Crystal record: Ba4LiAg3Hf2S10 (P1)

Ba4LiAg3Hf2S10 was modelled from Ba2Cu2HfS5 (C2/m; itself a constructed crystal) by replacing Cu by Li, then replacing 75% of the Li by Ag in an ordered pattern.

Structure relaxed by PBEsol in our DFT code. Also run on that structure: the hybrid HSE06 (VASP).

Computing times, on virtual CPUs of a shared AMD EPYC server
Method | k-points | One run
PBEsol (our DFT code) | 3×3×3 | 3.6 min on 1 CPU
r2SCAN (VASP) | 3×3×3 | not given
mBEEF (VASP) | 3×3×3 | not given
PBE0 (VASP) | 2×2×2 | not given
HSE06 (VASP) | 2×2×2 | not given
One run is the wall time to compute the 20-atom cell from scratch, at fixed geometry with those k-points, plus any analysis of its bands, orbitals and charges, which differs between methods.

The formation energy's elemental references include the S8 molecule.

The crystal is triclinic (P1). Its primitive cell in POSCAR format:
Ba4LiAg3Hf2S10
1.0
-6.7492 2.0106 0.3175
-0.0068 8.0206 -0.0066
-2.4361 -1.9962 -8.5376
S Ag Li Ba Hf
10 3 1 4 2
Direct
0.5005 0.9994 0.4988
0.4881 0.5065 0.5061
0.9676 0.9343 0.7246
0.9526 0.4565 0.7288
0.054 0.0617 0.2692
0.0459 0.5611 0.2716
0.2692 0.17 0.9466
0.2565 0.6655 0.9381
0.7283 0.833 0.0545
0.7393 0.323 0.0515
0.8366 0.8846 0.3234
0.8255 0.3844 0.3345
0.1639 0.1402 0.6763
0.1668 0.6278 0.682
0.3959 0.7194 0.2658
0.3954 0.2232 0.2717
0.6178 0.277 0.7263
0.5988 0.7866 0.7309
0.989 0.9767 0.0016
0.0083 0.4688 0.9976

Property | Method and value
Band gap (eV) | PBEsol gives 0.65, HSE06 gives 1.55
Formation energy (eV/atom) | PBEsol gives −1.499
Volume per atom (Å³) | PBEsol gives 23.42
Harmonic-mean electron mass (m_e) | PBEsol gives 0.532

In PBEsol the gap is indirect; the valence edge is mainly S p and Ag d. PBE0 typically makes a semiconductor's gap 0.5 eV too wide. The hybrid PBE0 in the program VASP disagrees on the band gap, giving 2.23 eV. The machine-learned potential PET-OMat-S+D3(BJ) has no result, as it relaxes the crystal to another structure.